Relaxed structures from a DFT study of interstitial Ni at the threading screw (c-type) dislocation in GaN (P63mc)

They can include metastable forms and reference structures, such as a clean host or a free molecule. Learned potentials proposed many of the starting structures, and made any amorphous part.

The defect in the dipole's cell (Ga336N336Ni, charge +2, net moment 2 μB), relaxed in r2SCAN:
673
Lattice="17.5781 -19.2567 2.5678 20.6375 19.2567 -2.5087 0 0 10.3674" pbc="T T T"
N 16.97 10.527 -1.352
N 15.391 13.285 -1.414
N 23.316 10.562 -1.301
N 24.9 13.329 -1.286
N 20.145 10.545 -1.249
N 18.559 13.3 -1.199
N 21.729 13.319 -1.161
N 23.302 16.09 -0.984
Ga 13.751 8.694 -0.931
Ga 26.517 8.733 -0.873
N 20.134 16.075 -0.947
Ga 15.35 11.437 -0.818
Ga 15.346 5.95 -0.668
Ga 24.912 5.991 -0.665
Ga 16.943 8.697 -0.694
Ga 23.326 8.727 -0.663
Ga 24.924 11.475 -0.725
Ga 20.136 8.711 -0.602
Ga 18.542 11.446 -0.627
Ga 21.733 11.465 -0.598
Ga 16.949 14.185 -0.585
Ga 18.54 5.961 -0.517
Ga 21.728 5.975 -0.514
Ga 20.136 14.202 -0.462
Ga 23.325 14.217 -0.504
Ga 16.951 3.215 -0.336
Ga 20.135 3.224 -0.287
Ga 23.311 3.239 -0.348
N 4.256 3.234 -0.237
Ga 18.543 16.945 -0.241
Ga 21.717 16.959 -0.218
Ga 12.21 0.477 -0.001
Ga 15.382 0.47 -0.021
Ga 18.555 0.47 -0.008
Ga 21.714 0.479 -0.002
Ga 24.843 0.498 -0.027
N 7.499 3.224 0.073
N 32.827 3.28 0.079
Ga 2.637 2.287 0.246
N 9.305 0.323 0.28
Ga 23.363 -2.273 0.357
N 30.891 0.736 0.418
Ga 5.829 2.282 0.37
Ga 34.452 2.269 0.438
Ga 13.828 -2.283 0.469
N 9.05 5.949 0.503
N 31.228 5.99 0.528
Ga 26.537 -2.261 0.581
N 10.617 8.703 0.683
Ga 24.964 -5.033 0.757
N 8.957 -3.149 0.78
N 10.729 3.215 0.816
N 29.498 3.328 0.763
N 29.654 8.748 0.76
N 7.432 -5.924 0.928
Ga 12.247 -5.033 0.904
Ga 10.651 -2.27 0.909
Ga 9.048 2.396 0.879
Ga 31.249 2.601 0.925
Ga 7.393 5.035 0.879
Ga 32.901 5.093 0.906
N 12.218 5.945 0.966
N 28.023 6.023 0.962
N 13.789 8.698 1.024
N 31.415 -3.201 1.104
Ga 8.983 7.783 1.143
N 26.47 8.757 1.082
N 15.385 11.446 1.135
Ga 10.651 -7.771 1.151
Ga 28.134 -5.046 1.157
N 24.894 11.507 1.229
N 5.82 -3.165 1.324
N 15.369 5.923 1.288
N 24.875 5.984 1.288
N 16.96 8.689 1.259
N 23.303 8.732 1.29
N 18.553 11.458 1.325
Ga 29.737 -7.805 1.422
Ga 9.066 -4.992 1.367
Ga 29.75 -2.34 1.44
N 13.795 3.144 1.429
N 26.422 3.241 1.354
Ga 10.58 5.037 1.39
Ga 29.662 5.129 1.388
N 18.544 5.935 1.437
N 21.717 5.953 1.44
N 20.134 8.706 1.35
N 21.722 11.482 1.355
N 16.98 14.213 1.365
N 23.309 14.255 1.449
Ga 7.477 -7.771 1.509
N 34.547 -3.192 1.507
Ni 29.627 0.086 1.475
Ga 12.162 7.791 1.525
N 20.14 14.233 1.49
Ga 31.337 -5.073 1.648
N 16.962 3.168 1.62
N 23.298 3.196 1.607
Ga 28.097 7.848 1.574
Ga 13.753 10.537 1.627
N 7.179 -0.379 1.693
N 27.858 0.467 1.669
N 20.135 3.182 1.668
Ga 26.516 10.583 1.728
N 18.557 16.989 1.712
N 21.719 17.001 1.736
Ga 5.877 -5.036 1.793
N 4.179 -0.395 1.818
Ga 26.493 5.103 1.843
Ga 15.346 7.785 1.827
Ga 15.364 13.259 1.817
Ga 7.402 -2.274 1.898
N 1.049 -0.414 1.863
N 33.022 -0.404 1.872
N 36.126 -0.419 1.927
N 15.396 0.401 1.936
N 18.564 0.42 1.947
N 24.87 0.425 1.929
Ga 28.018 2.362 1.898
Ga 13.753 5.036 1.861
Ga 24.916 7.831 1.859
Ga 16.948 10.526 1.879
Ga 23.329 10.566 1.93
Ga 24.927 13.322 1.944
N 12.238 0.32 1.962
N 21.727 0.428 1.953
Ga 12.222 2.254 2.048
Ga 18.541 7.791 1.988
Ga 21.732 7.807 2
Ga 20.14 10.542 1.982
Ga 18.549 13.274 2.031
Ga 16.947 5.044 2.088
Ga 23.32 5.069 2.085
Ga 21.735 13.299 2.069
Ga 4.252 -2.285 2.2
N 20.191 -2.329 2.245
Ga 32.949 -2.316 2.153
N 2.63 2.349 2.202
Ga 20.136 5.053 2.155
Ga 23.324 16.053 2.245
N 15.392 -16.034 2.343
N 18.614 -16.025 2.267
N 17.003 -2.335 2.266
N 23.385 -2.328 2.316
Ga 8.783 0.361 2.311
Ga 15.377 2.294 2.308
Ga 24.894 2.325 2.274
N 5.816 2.371 2.319
Ga 20.137 16.033 2.282
N 13.824 -2.348 2.422
Ga 18.552 2.301 2.386
Ga 21.727 2.31 2.385
N 34.456 2.344 2.398
N 17.005 -13.29 2.521
N 20.216 -13.288 2.519
N 18.606 -5.072 2.474
N 21.802 -5.07 2.516
N 26.6 -2.333 2.55
N 18.609 -10.55 2.61
N 17.01 -7.808 2.629
N 20.209 -7.811 2.609
N 15.411 -5.074 2.577
Ga 2.616 0.46 2.603
Ga 5.713 0.47 2.606
N 13.811 -13.262 2.685
N 23.428 -13.295 2.695
N 21.815 -10.551 2.681
N 15.41 -10.539 2.697
N 23.409 -7.808 2.741
N 24.998 -5.06 2.711
Ga 13.848 -0.452 2.744
Ga 16.992 -0.453 2.688
Ga 20.152 -0.448 2.688
Ga 23.306 -0.438 2.708
Ga 26.447 -0.42 2.71
Ga 34.579 0.437 2.716
Ga 37.697 0.452 2.683
Ga 17.021 -16.974 2.823
N 13.81 -7.804 2.801
Ga 31.614 0.598 2.755
N 31.278 2.488 2.83
N 7.434 5.039 2.832
N 25.015 -10.554 2.908
N 12.203 -10.525 2.932
N 12.221 -5.071 2.857
N 10.664 -2.36 2.878
N 8.982 2.229 2.85
N 32.869 5.116 2.861
N 26.6 -7.798 3.016
Ga 18.603 -3.204 2.965
Ga 21.781 -3.199 2.994
Ga 4.208 3.211 2.989
Ga 18.612 -14.22 3.074
N 10.609 -7.76 3.108
N 28.196 -5.041 3.112
Ga 15.436 -3.207 3.057
Ga 10.806 -0.497 3.083
N 9.031 7.761 3.101
Ga 15.425 -14.222 3.154
Ga 21.795 -14.222 3.156
Ga 17.019 -11.467 3.249
Ga 20.202 -11.467 3.243
Ga 17.022 -5.958 3.198
Ga 20.2 -5.956 3.171
Ga 24.967 -3.179 3.153
Ga 15.432 -8.708 3.348
Ga 18.611 -8.713 3.255
Ga 21.793 -8.711 3.315
Ga 23.379 -5.951 3.291
N 9.011 -4.974 3.329
Ga 12.293 -3.224 3.347
Ga 7.377 3.166 3.292
Ga 32.942 3.263 3.336
N 29.635 5.073 3.34
Ga 23.383 -11.468 3.4
Ga 13.84 -11.443 3.412
N 29.782 -7.794 3.378
Ga 13.848 -5.963 3.382
N 29.892 -2.377 3.388
N 10.629 4.971 3.353
Ga 24.97 -8.712 3.523
N 7.433 -7.742 3.466
N 12.204 7.753 3.483
N 28.065 7.816 3.53
Ga 12.24 -8.691 3.583
Ga 26.549 -5.949 3.576
N 31.402 -5.065 3.598
Ga 28.155 -3.193 3.634
N 13.791 10.525 3.582
Ga 10.652 -11.437 3.714
Ga 10.653 -5.927 3.732
Ga 8.979 5.927 3.729
N 26.486 10.574 3.683
Ga 28.147 -8.713 3.85
N 5.846 -4.973 3.75
N 27.976 2.319 3.84
N 13.797 4.989 3.818
N 26.459 5.067 3.798
Ga 31.298 5.974 3.754
N 15.377 7.763 3.782
N 24.893 7.813 3.813
N 16.968 10.53 3.831
N 15.384 13.292 3.768
Ga 9.062 -8.68 3.918
N 7.427 -2.156 3.859
Ga 29.661 3.244 3.941
N 18.553 7.777 3.941
Ga 10.571 8.697 3.911
N 20.143 10.546 3.935
N 23.313 10.565 3.884
N 24.896 13.332 3.898
Ga 29.739 -5.964 4.001
Ga 9.066 -3.158 3.993
N 12.25 2.188 3.996
Ga 10.603 3.166 4.04
N 16.965 5.011 4.042
N 23.304 5.041 4.039
N 21.725 7.793 3.952
Ga 29.702 8.733 3.988
N 18.557 13.301 3.983
N 21.726 13.322 4.023
N 32.999 -2.281 4.093
Ga 29.828 -0.593 4.11
N 20.138 5.025 4.109
Ga 7.476 -5.924 4.155
N 4.256 -2.231 4.155
N 24.877 2.288 4.229
Ga 12.161 5.94 4.194
Ga 28.101 5.995 4.199
N 20.124 16.079 4.238
N 23.297 16.092 4.2
Ga 31.375 -3.282 4.339
N 15.382 2.247 4.262
N 18.554 2.263 4.34
N 21.723 2.273 4.339
Ga 13.751 8.697 4.253
Ga 26.515 8.739 4.313
Ga 15.347 11.442 4.364
N 5.843 0.537 4.536
Ga 15.348 5.952 4.517
Ga 24.91 5.999 4.521
Ga 16.943 8.699 4.489
Ga 23.324 8.731 4.522
Ga 24.922 11.478 4.459
Ga 5.892 -3.177 4.553
N 16.964 -0.49 4.643
N 20.146 -0.485 4.642
N 2.652 0.501 4.555
N 37.692 0.492 4.637
Ga 26.489 3.28 4.591
Ga 20.135 8.712 4.581
Ga 18.541 11.447 4.555
Ga 21.731 11.467 4.586
Ga 16.946 14.184 4.593
Ga 34.542 -3.254 4.731
N 13.756 -0.5 4.699
N 23.306 -0.482 4.662
N 26.416 -0.469 4.67
N 31.394 0.404 4.702
N 34.534 0.48 4.671
Ga 13.757 3.209 4.657
Ga 18.54 5.962 4.667
Ga 21.728 5.977 4.671
Ga 20.133 14.204 4.721
Ga 23.322 14.219 4.679
N 17.019 -16.917 4.78
Ga 28.009 0.553 4.842
Ga 16.954 3.214 4.848
Ga 23.316 3.244 4.836
N 18.589 -3.228 4.92
Ga 7.478 -0.405 4.936
N 4.252 3.239 4.946
Ga 20.139 3.224 4.898
Ga 18.529 16.944 4.946
N 18.611 -14.175 5.028
N 15.381 -3.227 5.012
N 21.794 -3.227 4.951
N 10.424 -0.35 5.039
Ga 21.71 16.96 4.966
N 15.412 -14.176 5.11
N 21.808 -14.172 5.108
N 20.205 -5.968 5.124
N 25.008 -3.222 5.114
Ga 1.07 -0.467 5.096
Ga 4.254 -0.454 5.058
Ga 32.966 -0.54 5.107
Ga 24.872 0.514 5.149
N 17.008 -11.44 5.203
N 20.21 -11.441 5.196
N 18.607 -8.704 5.208
N 16.999 -5.964 5.151
N 23.412 -5.969 5.247
Ga 36.121 -0.487 5.166
Ga 12.194 0.485 5.206
Ga 15.379 0.471 5.167
Ga 18.558 0.47 5.177
Ga 21.726 0.481 5.183
N 15.404 -8.696 5.301
N 21.812 -8.71 5.269
N 13.79 -5.955 5.337
N 12.153 -3.197 5.309
N 7.492 3.226 5.256
N 32.855 3.233 5.283
N 23.414 -11.459 5.354
N 13.812 -11.424 5.366
N 9.239 0.419 5.405
Ga 2.636 2.287 5.43
Ga 18.614 -16.047 5.495
N 12.199 -8.691 5.539
N 25.012 -8.724 5.479
N 26.612 -5.965 5.533
Ga 17.001 -2.283 5.495
Ga 20.185 -2.281 5.473
Ga 23.37 -2.269 5.541
Ga 15.44 -16.052 5.562
N 28.254 -3.182 5.596
Ga 5.821 2.287 5.557
Ga 34.495 2.259 5.622
Ga 20.2 -13.295 5.748
N 10.611 -11.444 5.67
N 10.586 -5.929 5.69
Ga 18.606 -5.035 5.704
Ga 21.79 -5.033 5.745
Ga 13.819 -2.281 5.653
Ga 26.556 -2.253 5.747
N 9.051 5.943 5.687
N 31.243 5.968 5.71
Ga 17.023 -13.296 5.75
Ga 18.611 -10.542 5.841
N 28.196 -8.732 5.807
Ga 20.202 -7.79 5.84
Ga 15.423 -5.035 5.808
Ga 13.858 -13.27 5.921
Ga 23.381 -13.309 5.921
Ga 15.434 -10.533 5.929
Ga 21.794 -10.547 5.911
N 9.019 -8.689 5.873
Ga 17.02 -7.786 5.861
Ga 24.969 -5.026 5.94
Ga 31.304 2.288 5.931
N 29.626 3.202 5.899
N 10.617 8.694 5.866
N 29.66 8.732 5.944
Ga 13.834 -7.784 6.031
Ga 23.385 -7.791 5.97
N 29.792 -5.962 5.956
N 8.941 -3.143 5.967
N 10.733 3.212 6.013
Ga 24.976 -10.558 6.136
N 7.428 -5.92 6.111
Ga 12.241 -5.024 6.088
Ga 10.63 -2.264 6.123
Ga 9.04 2.395 6.073
Ga 7.39 5.035 6.063
Ga 32.893 5.046 6.096
N 12.22 5.941 6.149
Ga 12.244 -10.53 6.161
Ga 26.561 -7.794 6.242
N 28.074 5.962 6.153
N 13.792 8.688 6.208
Ga 10.651 -7.766 6.337
Ga 28.14 -5.025 6.321
N 31.38 -3.18 6.277
Ga 8.982 7.777 6.327
N 26.487 8.731 6.268
N 15.394 11.424 6.317
N 16.965 8.678 6.443
N 24.901 11.495 6.413
N 5.815 -3.163 6.51
N 26.509 3.166 6.548
N 15.37 5.916 6.473
N 24.905 5.952 6.475
N 20.141 8.698 6.534
N 23.314 8.718 6.475
N 18.561 11.446 6.508
N 21.729 11.476 6.539
N 16.996 14.184 6.545
Ga 29.737 -7.8 6.605
Ga 9.061 -4.99 6.552
N 13.795 3.135 6.618
Ga 10.582 5.034 6.58
Ga 29.72 5.028 6.551
N 18.55 5.928 6.621
N 21.73 5.942 6.625
N 23.313 14.251 6.633
Ga 7.476 -7.767 6.694
N 34.54 -3.193 6.684
Ga 29.709 -2.284 6.656
Ga 12.163 7.785 6.71
N 20.146 14.23 6.674
Ga 31.327 -5.054 6.828
N 28.232 0.348 6.844
N 16.967 3.163 6.804
N 23.331 3.179 6.793
Ga 28.115 7.808 6.753
Ga 13.757 10.524 6.811
N 7.165 -0.377 6.87
N 20.149 3.176 6.853
Ga 26.522 10.565 6.911
N 18.561 16.984 6.9
N 21.723 17 6.92
Ga 5.874 -5.034 6.976
N 1.032 -0.412 7.05
N 4.17 -0.393 7.007
Ga 28.144 2.286 7.05
Ga 13.753 5.029 7.046
Ga 26.529 5.055 7.022
Ga 15.348 7.778 7.011
Ga 24.929 7.81 7.042
Ga 15.378 13.233 6.999
Ga 7.394 -2.261 7.087
N 32.899 -0.416 7.073
N 36.079 -0.42 7.122
N 15.4 0.394 7.121
N 18.576 0.417 7.131
N 21.759 0.422 7.138
N 24.955 0.406 7.108
Ga 16.955 10.514 7.062
Ga 23.335 10.556 7.114
Ga 24.929 13.313 7.126
N 29.51 -0.342 7.172
N 12.23 0.29 7.153
Ga 12.227 2.227 7.24
Ga 18.546 7.784 7.172
Ga 21.739 7.799 7.184
Ga 20.147 10.534 7.166
Ga 18.562 13.259 7.215
Ga 32.925 -2.341 7.307
Ga 16.95 5.039 7.272
Ga 20.143 5.048 7.34
Ga 23.335 5.056 7.269
Ga 21.74 13.294 7.252
Ga 4.248 -2.284 7.383
N 17.008 -2.337 7.449
N 20.199 -2.329 7.428
N 2.623 2.349 7.386
Ga 23.327 16.051 7.428
N 15.412 -16.027 7.52
N 18.619 -16.022 7.45
N 23.401 -2.332 7.5
Ga 8.801 0.348 7.503
Ga 15.381 2.288 7.493
Ga 24.935 2.306 7.461
N 5.807 2.372 7.506
Ga 20.144 16.031 7.466
N 13.829 -2.362 7.604
Ga 18.56 2.298 7.57
Ga 21.745 2.305 7.569
N 34.448 2.333 7.58
N 17.007 -13.288 7.705
N 20.215 -13.287 7.702
N 18.607 -5.072 7.657
N 21.803 -5.07 7.699
N 26.636 -2.383 7.723
N 18.609 -10.55 7.794
N 17.01 -7.811 7.813
N 20.209 -7.811 7.793
N 15.414 -5.079 7.761
Ga 31.337 0.447 7.817
Ga 2.606 0.461 7.787
Ga 5.718 0.469 7.79
N 13.806 -13.28 7.876
N 23.426 -13.296 7.877
N 21.814 -10.552 7.864
N 15.408 -10.547 7.882
N 23.407 -7.811 7.924
N 24.997 -5.069 7.895
Ga 13.841 -0.463 7.924
Ga 16.998 -0.455 7.871
Ga 26.528 -0.468 7.873
Ga 20.169 -0.449 7.871
Ga 23.347 -0.442 7.891
Ga 34.498 0.433 7.889
Ga 37.669 0.451 7.864
Ga 17.031 -16.974 8.007
N 13.812 -7.814 7.984
N 12.23 -5.091 8.039
N 8.963 2.263 8.037
N 31.241 2.323 7.961
N 7.422 5.054 8.016
N 32.846 5.065 8.046
N 25.012 -10.564 8.091
N 12.204 -10.534 8.117
Ga 18.609 -3.204 8.149
N 10.68 -2.423 8.078
N 26.591 -7.826 8.196
Ga 15.441 -3.211 8.239
Ga 21.789 -3.198 8.178
Ga 4.201 3.212 8.173
Ga 15.43 -14.223 8.341
Ga 18.612 -14.22 8.258
Ga 21.793 -14.22 8.339
N 10.61 -7.771 8.293
N 28.178 -5.127 8.28
Ga 24.978 -3.187 8.339
Ga 10.715 -0.541 8.277
N 9.029 7.763 8.284
Ga 17.02 -11.468 8.434
Ga 20.201 -11.466 8.427
Ga 18.612 -8.713 8.439
Ga 17.025 -5.961 8.382
Ga 20.201 -5.956 8.354
Ga 15.433 -8.715 8.532
Ga 21.791 -8.712 8.498
Ga 23.376 -5.954 8.475
N 9.011 -4.995 8.511
Ga 12.307 -3.246 8.539
Ga 7.373 3.18 8.467
Ga 32.873 3.187 8.479
N 10.626 4.973 8.539
N 29.638 5.013 8.515
Ga 13.836 -11.457 8.597
Ga 23.38 -11.472 8.584
N 29.784 -7.818 8.562
Ga 13.854 -5.974 8.565
N 29.876 -2.614 8.582
Ga 24.963 -8.726 8.707
N 7.434 -7.755 8.65
N 12.203 7.751 8.667
N 28.07 7.798 8.708
Ga 12.241 -8.701 8.767
Ga 26.531 -5.988 8.759
N 31.421 -5.117 8.779
Ga 28.13 -3.32 8.84
N 13.792 10.522 8.767
Ga 10.655 -11.458 8.898
Ga 10.657 -5.937 8.914
N 5.847 -4.983 8.934
Ga 8.976 5.928 8.911
Ga 31.287 5.949 8.935
N 26.489 10.567 8.865
Ga 28.145 -8.725 9.033
N 7.432 -2.18 9.045
N 27.964 2.24 9.019
N 13.793 4.987 9.002
N 26.462 5.042 8.975
N 15.377 7.761 8.966
N 24.897 7.804 8.995
Ga 9.064 -8.693 9.101
N 18.554 7.775 9.125
N 21.727 7.791 9.136
Ga 10.57 8.695 9.095
Ga 29.747 -5.992 9.182
Ga 9.078 -3.18 9.166
N 33.033 -2.36 9.25
Ga 29.542 -0.868 9.159
N 12.236 2.18 9.185
Ga 10.564 3.149 9.185
Ga 29.619 3.204 9.176
N 16.964 5.01 9.225
N 23.304 5.035 9.221
Ga 29.701 8.725 9.171
Ga 7.477 -5.936 9.339
N 4.261 -2.235 9.338
N 20.137 5.024 9.292
N 15.378 2.247 9.445
N 24.867 2.269 9.412
Ga 12.156 5.936 9.377
Ga 28.099 5.98 9.375
Ga 31.399 -3.34 9.529
N 18.551 2.263 9.523
N 21.718 2.271 9.521
Ga 5.893 -3.188 9.733
N 31.302 -0.066 9.737
N 2.658 0.5 9.738
N 5.872 0.523 9.726
N 16.965 -0.492 9.825
N 20.139 -0.488 9.823
N 23.283 -0.492 9.839
N 26.338 -0.536 9.818
N 34.504 0.478 9.84
N 37.689 0.493 9.816
Ga 13.749 3.207 9.836
Ga 26.479 3.262 9.77
Ga 34.567 -3.295 9.916
N 13.77 -0.508 9.881
N 17.009 -16.919 9.964
N 18.589 -3.23 10.103
N 21.789 -3.232 10.134
Ga 7.512 -0.439 10.099
Ga 27.897 0.515 10.061
N 18.605 -14.178 10.212
N 15.386 -3.233 10.196
Ga 4.263 -0.457 10.236
N 15.406 -14.186 10.296
N 21.803 -14.171 10.293
N 16.999 -5.968 10.335
N 20.203 -5.97 10.308
N 24.999 -3.236 10.3
Ga 33.034 -0.656 10.267
Ga 1.071 -0.466 10.276
Ga 36.116 -0.482 10.339
N 10.495 -0.428 10.264
N 17.005 -11.445 10.387
N 20.207 -11.442 10.38
N 18.605 -8.707 10.392
N 23.407 -5.974 10.431
N 23.409 -11.456 10.538
N 13.803 -11.444 10.55
N 15.402 -8.705 10.486
N 21.809 -8.711 10.452
N 13.794 -5.965 10.522
N 12.175 -3.216 10.501
Ga 18.606 -16.05 10.679
N 12.198 -8.701 10.723
N 25.008 -8.727 10.664
N 26.605 -5.977 10.72
Ga 17.002 -2.285 10.679
Ga 20.183 -2.282 10.656
Ga 15.424 -16.063 10.752
N 28.223 -3.218 10.808
Ga 17.016 -13.302 10.934
Ga 20.195 -13.296 10.932
N 10.607 -11.465 10.855
N 10.591 -5.935 10.873
Ga 18.605 -5.037 10.888
Ga 21.787 -5.036 10.929
Ga 18.607 -10.545 11.025
N 28.194 -8.734 10.991
Ga 17.018 -7.791 11.044
Ga 20.2 -7.791 11.023
Ga 15.424 -5.039 10.992
Ga 13.837 -13.298 11.097
Ga 23.375 -13.303 11.106
Ga 15.427 -10.544 11.111
Ga 21.79 -10.546 11.095
N 9.02 -8.697 11.056
N 29.791 -5.967 11.142
Ga 13.834 -7.792 11.215
Ga 23.382 -7.794 11.154
Ga 24.974 -10.559 11.321
Ga 12.239 -10.542 11.344
Ga 26.558 -7.8 11.429
